Relaxed point defects in Sc2O2Te (P21/m)

Each is one defect in a periodic cell, named by the atoms that it adds and removes. Nearby atoms may have rearranged, and its site needn't be the most stable one. Unless it was free, the lattice is the bulk crystal's, which may come from another functional.

One interstitial H atom (HO24Sc24Te12, charge +1), relaxed in HSE06:
61
Lattice="6.3627 -7.7082 -0.0014 2.0001 7.7082 -6.8906 4.3627 7.7082 6.8892" pbc="T T T"
O 7.94 0.961 -6.082
Te 4.415 2.893 -5.258
Te 4.415 6.736 -5.235
O 7.646 -0.957 -4.28
O 7.651 2.886 -4.291
Sc 8.469 0.961 -4.118
Sc 2.162 4.843 -4.053
Sc 8.523 4.802 -4.094
Sc 6.218 6.724 -2.853
Sc 6.154 -0.963 -2.835
Sc 6.164 2.891 -2.842
O 7.019 -2.883 -2.626
O 7.012 0.97 -2.63
O 7.036 4.807 -2.634
O 7.013 8.676 -2.642
Te 3.903 0.992 -1.658
Te 10.271 4.813 -1.668
Te 3.83 8.438 -1.683
Te 3.894 4.877 -1.642
H 4.055 10.183 -1.608
O 6.729 6.747 -0.85
O 6.704 10.596 -0.856
O 6.749 -4.818 -0.844
O 6.706 -0.962 -0.845
O 6.708 2.896 -0.845
Sc 7.502 -2.882 -0.568
Sc 1.156 0.958 -0.573
Sc 7.508 4.816 -0.562
Sc 7.513 8.674 -0.566
Sc 7.531 12.528 -0.56
Sc 7.442 0.96 -0.547
Sc 5.159 -4.816 0.53
Sc 11.533 6.74 0.543
Sc 5.148 -0.975 0.551
Sc 5.165 2.901 0.566
Sc 5.203 6.736 0.598
Sc 5.224 10.628 0.628
O 5.946 -2.895 0.827
O 5.92 0.963 0.845
O 5.965 4.818 0.846
O 5.943 8.682 0.836
O 5.972 12.536 0.847
Te 8.787 -0.974 1.649
Te 8.817 2.866 1.595
Te 8.781 6.744 1.635
Te 2.42 2.869 1.711
O 5.688 -0.974 2.61
O 5.728 2.899 2.617
O 5.695 6.748 2.629
O 5.692 10.611 2.646
Sc 6.533 0.948 2.818
Sc 6.567 4.832 2.821
Sc 6.537 8.676 2.828
Sc 4.258 2.923 4.025
Sc 10.539 2.891 4.066
Sc 4.192 6.748 4.055
O 5.062 4.824 4.258
O 5.027 8.67 4.257
Te 8.266 0.942 5.223
Te 8.28 4.808 5.232
O 4.739 6.737 6.042

One interstitial H atom (HO24Sc24Te12, charge -1), relaxed in HSE06:
61
Lattice="6.3627 -7.7082 -0.0014 2.0001 7.7082 -6.8906 4.3627 7.7082 6.8892" pbc="T T T"
O 7.98 0.999 -6.045
Te 4.346 6.758 -5.251
Te 4.468 2.911 -5.233
O 7.669 -0.937 -4.28
O 7.726 2.947 -4.25
Sc 8.54 1.01 -4.07
Sc 2.168 4.842 -4.075
Sc 8.51 5.073 -4.006
H 8.912 6.756 -2.923
Sc 6.208 -0.936 -2.846
Sc 6.238 2.927 -2.83
Sc 6.12 6.748 -2.79
O 7.037 -2.871 -2.638
O 7.05 0.993 -2.632
O 7.02 4.863 -2.593
O 7.012 8.636 -2.588
Te 3.931 0.991 -1.672
Te 3.923 4.82 -1.655
Te 10.327 4.764 -1.629
Te 3.922 8.677 -1.647
O 6.769 -0.942 -0.876
O 6.795 -4.79 -0.836
O 6.775 2.905 -0.835
O 6.716 6.742 -0.798
O 6.792 10.588 -0.827
Sc 7.544 -2.858 -0.555
Sc 7.538 0.975 -0.551
Sc 7.544 8.652 -0.551
Sc 1.176 0.981 -0.542
Sc 7.544 4.835 -0.549
Sc 7.531 12.535 -0.544
Sc 5.12 -0.948 0.444
Sc 11.557 6.771 0.541
Sc 5.242 -4.76 0.594
Sc 5.247 2.855 0.623
Sc 5.196 6.737 0.589
Sc 5.202 10.607 0.553
O 6.01 -2.844 0.822
O 6.007 0.947 0.833
O 5.966 12.535 0.838
O 5.98 4.807 0.865
O 5.973 8.673 0.851
Te 8.8 -0.953 1.65
Te 2.496 2.896 1.644
Te 8.802 6.748 1.641
Te 8.835 2.898 1.654
O 5.335 -0.955 2.426
O 5.685 6.743 2.637
O 5.706 10.608 2.63
O 5.728 2.859 2.667
Sc 6.534 4.787 2.842
Sc 6.53 8.68 2.828
Sc 6.51 0.724 2.898
Sc 4.226 2.875 4.075
Sc 10.574 2.904 4.075
Sc 4.196 6.75 4.081
O 5.05 4.819 4.28
O 5.049 8.681 4.271
Te 8.29 4.828 5.228
Te 8.326 1.046 5.276
O 4.755 6.758 6.046

One interstitial H atom (HO24Sc24Te12, atomic moments summing to 0.6 μB), relaxed in HSE06:
61
Lattice="6.3627 -7.7082 -0.0014 2.0001 7.7082 -6.8906 4.3627 7.7082 6.8892" pbc="T T T"
O 7.937 0.976 -6.08
Te 4.427 2.889 -5.22
Te 4.411 6.733 -5.248
O 7.622 -0.957 -4.309
O 7.642 2.888 -4.285
Sc 8.464 0.961 -4.093
Sc 2.151 4.846 -4.081
Sc 8.507 4.802 -4.07
Sc 6.152 -0.96 -2.837
Sc 6.155 2.884 -2.827
Sc 6.18 6.715 -2.822
O 7.03 -2.87 -2.635
O 6.979 0.968 -2.636
O 7.021 4.796 -2.619
O 6.962 8.674 -2.605
Te 3.874 0.962 -1.664
Te 10.257 4.856 -1.665
Te 3.731 8.254 -1.709
Te 3.89 4.763 -1.643
H 4.683 9.981 -1.436
O 6.732 -4.798 -0.855
O 6.676 -0.965 -0.841
O 6.693 2.881 -0.829
O 6.734 6.727 -0.841
O 6.893 10.65 -0.826
Sc 7.493 -2.871 -0.566
Sc 1.142 0.989 -0.581
Sc 7.458 0.953 -0.555
Sc 7.508 4.797 -0.556
Sc 7.526 8.665 -0.563
Sc 7.577 12.587 -0.558
Sc 5.159 -4.809 0.543
Sc 11.527 6.758 0.523
Sc 5.233 10.66 0.493
Sc 5.146 -0.971 0.566
Sc 5.154 2.888 0.581
Sc 5.177 6.735 0.56
O 5.938 -2.89 0.838
O 5.944 4.81 0.845
O 5.922 8.695 0.776
O 5.987 12.562 0.811
O 5.911 0.956 0.859
Te 8.815 2.862 1.583
Te 8.766 6.755 1.639
Te 8.763 -0.986 1.651
Te 2.404 2.864 1.725
O 5.654 -0.971 2.635
O 5.689 2.899 2.644
O 5.667 6.77 2.599
O 5.679 10.631 2.599
Sc 6.477 0.961 2.838
Sc 6.523 4.831 2.815
Sc 6.502 8.704 2.783
Sc 10.546 2.914 4.035
Sc 4.178 6.772 4.045
Sc 4.211 2.946 4.125
O 5.013 8.7 4.233
O 5.045 4.864 4.263
Te 8.262 0.985 5.21
Te 8.291 4.811 5.195
O 4.736 6.781 6.027
